Relaxed structures: ZnS/MgS on Zn0.5Mg0.5S(001)

Each layer is strained to the substrate's lattice, and an alloy is one quasirandom cell.

Bulk ZnS, strained in its (001) plane (ZnS), relaxed in r2SCAN+rVV10:
{"group": "Imm2", "cell": {"a": 3.895, "b": 3.895, "c": 5.196}, "sites": [["S", "2b", 0, 0.5, 0.8749], ["Zn", "2a", 0, 0, 0.1251]]}

Bulk MgS, strained in its (001) plane (MgS), relaxed in r2SCAN+rVV10:
{"group": "I-4m2", "cell": {"a": 3.895, "c": 5.832}, "sites": [["Mg", "2d", 0, 0.5, 0.75], ["S", "2b", 0, 0, 0.5]]}

A superlattice of the two layers (6 Mg, 12 S and 6 Zn atoms), relaxed in r2SCAN:
24
Lattice="3.8954 0 0 0 3.8954 0 0 0 33.0844" pbc="T T T"
Zn 0 0 0.577
S 1.948 0 1.882
Zn 1.948 1.948 3.19
S 0 1.948 4.497
Zn 0 0 5.805
S 1.948 0 7.109
Zn 1.948 1.948 8.412
S 0 1.948 9.719
Zn 0 0 11.026
S 1.948 0 12.33
Zn 1.948 1.948 13.635
S 0 1.948 14.944
Mg 0 0 16.391
S 1.948 0 17.84
Mg 1.948 1.948 19.288
S 0 1.948 20.74
Mg 0 0 22.19
S 1.948 0 23.641
Mg 1.948 1.948 25.094
S 0 1.948 26.545
Mg 0 0 28
S 1.948 0 29.452
Mg 1.948 1.948 30.906
S 0 1.948 32.351
